Relaxed crystal structures

Ba2PaO4 (Pbam), relaxed in r2SCAN:
{"group": "Pbam", "cell": {"a": 6.627, "b": 10.634, "c": 3.703}, "sites": [["Ba", "4g", 0.0516, 0.3267, 0], ["Pa", "2b", 0, 0, 0.5], ["O", "4g", 0.1784, 0.0636, 0], ["O", "4h", 0.1431, 0.821, 0.5]]}
